Relaxed surfaces of Sr5Mn5O13 (P4/m)

Miller indices refer to the conventional cell with roughly a = 8.6 Å, c = 3.8 Å. A slab's termination, or an adsorbate's site, needn't be the most stable one. Unless it was free, the lattice is the bulk crystal's, which may come from another functional.

A (110) slab with H added as an adsorbate (1 H, 20 Mn, 52 O and 20 Sr atoms, net moment 0.2 μB), relaxed in r2SCAN with the first 62 atoms held:
93
Lattice="7.5924 0 0 0 12.1721 0 0 0 26.5701" pbc="T T F"
O 0 10.714 6.419
O 3.796 10.714 6.419
Mn 1.898 11.016 6.656
Mn 5.694 11.016 6.656
Sr 0 5.074 6.806
Sr 3.796 5.074 6.806
O 1.898 6.813 7.229
O 5.694 6.813 7.229
O 1.898 0.628 7.283
O 5.694 0.628 7.283
O 0 2.638 7.505
O 3.796 2.638 7.505
Mn 1.898 2.425 7.687
Mn 5.694 2.425 7.687
Sr 0 8.526 7.955
Sr 3.796 8.526 7.955
O 1.898 4.368 8.161
O 5.694 4.368 8.161
O 1.898 10.164 8.303
O 5.694 10.164 8.303
Sr 0 0.105 8.962
Sr 3.796 0.105 8.962
O 0 6.102 8.991
Mn 1.898 6.121 8.985
O 3.796 6.102 8.991
Mn 5.694 6.121 8.985
O 1.898 1.935 9.715
O 5.694 1.935 9.715
O 1.898 7.833 9.815
O 5.694 7.833 9.815
Sr 0 3.659 10.041
Sr 3.796 3.659 10.041
Mn 1.898 9.735 10.236
Mn 5.694 9.735 10.236
O 0 9.623 10.46
O 3.796 9.623 10.46
O 1.898 5.292 10.734
O 5.694 5.292 10.734
O 1.898 11.482 10.87
O 5.694 11.482 10.87
Sr 0 7.11 11.425
Sr 3.796 7.11 11.425
Mn 1.898 1.27 11.458
Mn 5.694 1.27 11.458
O 0 1.483 11.541
O 3.796 1.483 11.541
O 0 4.613 12.529
O 3.796 4.613 12.529
Mn 1.898 4.827 12.612
Mn 5.694 4.827 12.612
Sr 0 11.159 12.645
Sr 3.796 11.159 12.645
O 1.898 6.786 13.2
O 5.694 6.786 13.2
O 1.898 0.804 13.336
O 5.694 0.804 13.336
O 0 8.645 13.61
O 3.796 8.645 13.61
Mn 1.898 8.534 13.834
Mn 5.694 8.534 13.834
Sr 0 2.437 14.029
Sr 3.796 2.437 14.029
O 1.911 10.408 14.262
O 5.681 10.41 14.263
O 1.875 4.176 14.395
O 5.718 4.176 14.394
Sr 0.001 6.125 15.015
O 3.796 0.064 15.092
Sr 3.795 6.065 15.092
O 0 12.156 15.088
Mn 1.89 12.167 15.083
Mn 5.702 12.168 15.083
O 1.889 8.09 15.751
O 5.704 8.09 15.751
O 1.796 1.819 15.967
O 5.796 1.818 15.966
Sr 0 9.761 16.089
Sr 3.796 9.776 16.091
Mn 1.956 3.691 16.391
Mn 5.635 3.692 16.392
O 3.796 3.443 16.632
O 1.86 5.479 16.817
O 5.727 5.479 16.818
O 1.905 11.473 16.864
O 5.687 11.474 16.863
O 0 3.555 17.094
Sr 0 0.907 17.332
Sr 3.795 1.012 17.267
Mn 1.896 7.288 17.429
Mn 5.696 7.287 17.428
H 0 4.416 17.545
O 3.796 7.581 17.642
O 7.591 7.578 17.675

A (110) slab (20 Mn, 52 O and 20 Sr atoms), relaxed in r2SCAN with the first 62 atoms held:
92
Lattice="7.5924 0 0 0 12.1721 0 0 0 26.5701" pbc="T T F"
O 0 10.714 6.419
O 3.796 10.714 6.419
Mn 1.898 11.016 6.656
Mn 5.694 11.016 6.656
Sr 0 5.074 6.806
Sr 3.796 5.074 6.806
O 1.898 6.813 7.229
O 5.694 6.813 7.229
O 1.898 0.628 7.283
O 5.694 0.628 7.283
O 0 2.638 7.505
O 3.796 2.638 7.505
Mn 1.898 2.425 7.687
Mn 5.694 2.425 7.687
Sr 0 8.526 7.955
Sr 3.796 8.526 7.955
O 1.898 4.368 8.161
O 5.694 4.368 8.161
O 1.898 10.164 8.303
O 5.694 10.164 8.303
Sr 0 0.105 8.962
Sr 3.796 0.105 8.962
O 0 6.102 8.991
Mn 1.898 6.121 8.985
O 3.796 6.102 8.991
Mn 5.694 6.121 8.985
O 1.898 1.935 9.715
O 5.694 1.935 9.715
O 1.898 7.833 9.815
O 5.694 7.833 9.815
Sr 0 3.659 10.041
Sr 3.796 3.659 10.041
Mn 1.898 9.735 10.236
Mn 5.694 9.735 10.236
O 0 9.623 10.46
O 3.796 9.623 10.46
O 1.898 5.292 10.734
O 5.694 5.292 10.734
O 1.898 11.482 10.87
O 5.694 11.482 10.87
Sr 0 7.11 11.425
Sr 3.796 7.11 11.425
Mn 1.898 1.27 11.458
Mn 5.694 1.27 11.458
O 0 1.483 11.541
O 3.796 1.483 11.541
O 0 4.613 12.529
O 3.796 4.613 12.529
Mn 1.898 4.827 12.612
Mn 5.694 4.827 12.612
Sr 0 11.159 12.645
Sr 3.796 11.159 12.645
O 1.898 6.786 13.2
O 5.694 6.786 13.2
O 1.898 0.804 13.336
O 5.694 0.804 13.336
O 0 8.645 13.61
O 3.796 8.645 13.61
Mn 1.898 8.534 13.834
Mn 5.694 8.534 13.834
Sr 0 2.437 14.029
Sr 3.796 2.437 14.029
O 1.898 10.436 14.254
O 5.694 10.436 14.254
O 1.898 4.162 14.356
O 5.694 4.163 14.357
Sr 3.796 5.993 15.11
Sr 7.59 5.993 15.112
Mn 1.898 12.148 15.084
Mn 5.694 12.148 15.084
O 0 12.167 15.078
O 3.796 12.167 15.079
O 1.898 8.104 15.766
O 5.693 8.103 15.765
O 1.897 1.729 15.909
O 5.694 1.729 15.908
Sr 0 9.745 16.114
Sr 3.796 9.746 16.114
Mn 1.897 3.673 16.383
Mn 5.693 3.672 16.384
O 3.795 3.456 16.565
O 7.591 3.458 16.564
O 1.897 5.468 16.79
O 5.692 5.467 16.792
O 1.897 11.457 16.841
O 5.694 11.457 16.841
Sr 3.796 1.025 17.263
Sr 7.591 1.025 17.263
Mn 1.897 7.254 17.414
Mn 5.692 7.254 17.415
O 3.795 7.557 17.65
O 7.591 7.556 17.648

A (110) slab (20 Mn, 52 O and 20 Sr atoms), relaxed in HSE06+D4 with the first 62 atoms held:
92
Lattice="7.5924 0 0 0 12.1721 0 0 0 26.5701" pbc="T T F"
O 0 10.714 6.419
O 3.796 10.714 6.419
Mn 1.898 11.016 6.656
Mn 5.694 11.016 6.656
Sr 0 5.074 6.806
Sr 3.796 5.074 6.806
O 1.898 6.813 7.229
O 5.694 6.813 7.229
O 1.898 0.628 7.283
O 5.694 0.628 7.283
O 0 2.638 7.505
O 3.796 2.638 7.505
Mn 1.898 2.425 7.687
Mn 5.694 2.425 7.687
Sr 0 8.526 7.955
Sr 3.796 8.526 7.955
O 1.898 4.368 8.161
O 5.694 4.368 8.161
O 1.898 10.164 8.303
O 5.694 10.164 8.303
Sr 0 0.105 8.962
Sr 3.796 0.105 8.962
O 0 6.102 8.991
Mn 1.898 6.121 8.985
O 3.796 6.102 8.991
Mn 5.694 6.121 8.985
O 1.898 1.935 9.715
O 5.694 1.935 9.715
O 1.898 7.833 9.815
O 5.694 7.833 9.815
Sr 0 3.659 10.041
Sr 3.796 3.659 10.041
Mn 1.898 9.735 10.236
Mn 5.694 9.735 10.236
O 0 9.623 10.46
O 3.796 9.623 10.46
O 1.898 5.292 10.734
O 5.694 5.292 10.734
O 1.898 11.482 10.87
O 5.694 11.482 10.87
Sr 0 7.11 11.425
Sr 3.796 7.11 11.425
Mn 1.898 1.27 11.458
Mn 5.694 1.27 11.458
O 0 1.483 11.541
O 3.796 1.483 11.541
O 0 4.613 12.529
O 3.796 4.613 12.529
Mn 1.898 4.827 12.612
Mn 5.694 4.827 12.612
Sr 0 11.159 12.645
Sr 3.796 11.159 12.645
O 1.898 6.786 13.2
O 5.694 6.786 13.2
O 1.898 0.804 13.336
O 5.694 0.804 13.336
O 0 8.645 13.61
O 3.796 8.645 13.61
Mn 1.898 8.534 13.834
Mn 5.694 8.534 13.834
Sr 0 2.437 14.029
Sr 3.796 2.437 14.029
O 1.898 10.448 14.239
O 5.694 10.448 14.239
O 1.898 4.123 14.32
O 5.694 4.123 14.32
Sr 0 5.954 15.081
Sr 3.796 5.954 15.081
Mn 1.898 12.137 15.061
Mn 5.694 12.137 15.061
O 0 12.16 15.061
O 3.796 12.16 15.061
O 1.898 8.15 15.816
O 5.694 8.15 15.816
O 1.898 1.706 15.902
O 5.694 1.706 15.902
Sr 0 9.734 16.102
Sr 3.796 9.734 16.102
Mn 1.898 3.643 16.367
Mn 5.694 3.643 16.367
O 0 3.419 16.562
O 3.796 3.419 16.562
O 1.898 5.425 16.736
O 5.694 5.425 16.736
O 1.898 11.45 16.802
O 5.694 11.45 16.802
Sr 0 0.996 17.229
Sr 3.796 0.996 17.229
Mn 1.898 7.226 17.39
Mn 5.694 7.226 17.39
O 0 7.509 17.641
O 3.796 7.509 17.641

A (110) slab with H added as an adsorbate (1 H, 20 Mn, 52 O and 20 Sr atoms, net moment 1 μB), relaxed in HSE06+D4 with the first 62 atoms held:
93
Lattice="7.5924 0 0 0 12.1721 0 0 0 26.5701" pbc="T T F"
O 0 10.714 6.419
O 3.796 10.714 6.419
Mn 1.898 11.016 6.656
Mn 5.694 11.016 6.656
Sr 0 5.074 6.806
Sr 3.796 5.074 6.806
O 1.898 6.813 7.229
O 5.694 6.813 7.229
O 1.898 0.628 7.283
O 5.694 0.628 7.283
O 0 2.638 7.505
O 3.796 2.638 7.505
Mn 1.898 2.425 7.687
Mn 5.694 2.425 7.687
Sr 0 8.526 7.955
Sr 3.796 8.526 7.955
O 1.898 4.368 8.161
O 5.694 4.368 8.161
O 1.898 10.164 8.303
O 5.694 10.164 8.303
Sr 0 0.105 8.962
Sr 3.796 0.105 8.962
O 0 6.102 8.991
Mn 1.898 6.121 8.985
O 3.796 6.102 8.991
Mn 5.694 6.121 8.985
O 1.898 1.935 9.715
O 5.694 1.935 9.715
O 1.898 7.833 9.815
O 5.694 7.833 9.815
Sr 0 3.659 10.041
Sr 3.796 3.659 10.041
Mn 1.898 9.735 10.236
Mn 5.694 9.735 10.236
O 0 9.623 10.46
O 3.796 9.623 10.46
O 1.898 5.292 10.734
O 5.694 5.292 10.734
O 1.898 11.482 10.87
O 5.694 11.482 10.87
Sr 0 7.11 11.425
Sr 3.796 7.11 11.425
Mn 1.898 1.27 11.458
Mn 5.694 1.27 11.458
O 0 1.483 11.541
O 3.796 1.483 11.541
O 0 4.613 12.529
O 3.796 4.613 12.529
Mn 1.898 4.827 12.612
Mn 5.694 4.827 12.612
Sr 0 11.159 12.645
Sr 3.796 11.159 12.645
O 1.898 6.786 13.2
O 5.694 6.786 13.2
O 1.898 0.804 13.336
O 5.694 0.804 13.336
O 0 8.645 13.61
O 3.796 8.645 13.61
Mn 1.898 8.534 13.834
Mn 5.694 8.534 13.834
Sr 0 2.437 14.029
Sr 3.796 2.437 14.029
O 5.695 10.46 14.237
O 1.902 4.144 14.328
O 5.69 4.127 14.316
O 1.895 10.439 14.259
Sr 3.824 5.951 14.995
Sr 7.541 6.005 15.053
Mn 1.898 12.14 15.067
Mn 5.691 12.144 15.058
O 3.794 12.166 15.06
O 7.591 12.165 15.059
O 5.751 8.1 15.794
O 1.893 1.723 15.896
O 5.691 1.718 15.899
O 1.876 8.078 15.856
Sr 3.826 9.726 16.109
Sr 7.564 9.748 16.09
Mn 1.886 3.666 16.368
Mn 5.686 3.662 16.371
O 3.784 3.431 16.568
O 7.591 3.432 16.571
O 5.681 5.437 16.72
O 1.89 5.454 16.797
O 1.895 11.468 16.805
O 5.695 11.459 16.803
Sr 3.792 1.003 17.222
Sr 7.589 1.006 17.221
Mn 2.058 7.228 17.436
Mn 5.55 7.201 17.559
O 3.665 7.854 17.931
O 0.054 7.791 18.095
H 0.109 7.975 19.034
